Relaxed point defects in TiNbB4 (Pmmm)

Each is one defect in a periodic cell, named by the atoms that it adds and removes. Nearby atoms may have rearranged, and its site needn't be the most stable one. Unless it was free, the lattice is the bulk crystal's, which may come from another functional.

One interstitial H atom (B32HNb8Ti8), relaxed in LDA with the lattice free:
49
Lattice="-6.0877 -5.2772 -0.0004 -6.0877 5.2772 0.0004 0 5.2767 -6.4313" pbc="T T T"
Nb -4.562 2.639 -6.43
Ti -9.128 5.276 -6.43
Ti -6.083 5.276 -6.43
Nb -4.561 7.916 -6.43
B -7.605 4.42 -4.861
B -7.605 0.854 -4.827
B -4.565 0.86 -4.828
B -9.127 1.73 -4.827
B -6.083 1.73 -4.827
B -3.042 1.737 -4.825
B -9.131 3.54 -4.83
B -6.079 3.54 -4.83
B -3.039 3.542 -4.823
B -10.653 4.417 -4.825
B -4.557 4.417 -4.825
B -1.517 4.414 -4.826
B -7.605 6.144 -4.833
B -4.558 6.137 -4.828
B -6.081 7.014 -4.825
B -6.084 8.82 -4.823
Ti -9.125 -0.003 -3.217
Ti -6.085 -0.003 -3.217
Ti -3.076 0.021 -3.219
Nb -10.648 2.64 -3.216
Nb -7.605 2.603 -3.22
Nb -4.562 2.64 -3.216
Nb -1.517 2.637 -3.215
Ti -6.047 5.298 -3.218
H -7.605 4.462 -3.025
B -6.08 -3.538 -1.606
B -6.084 -1.733 -1.608
B -7.605 -0.862 -1.608
B -4.567 -0.86 -1.606
B -10.646 0.86 -1.605
B -7.605 0.854 -1.605
B -4.564 0.86 -1.605
B -1.517 0.881 -1.58
B -9.129 1.729 -1.604
B -6.081 1.729 -1.604
B -3.042 1.739 -1.606
B -9.142 3.533 -1.588
B -6.068 3.533 -1.588
B -3.039 3.544 -1.608
B -7.605 4.421 -1.576
B -4.556 4.417 -1.605
Nb -7.605 -2.64 -0.001
Ti -12.169 0.001 -0.004
Ti -3.041 0.001 -0.004
Nb -7.605 2.634 0
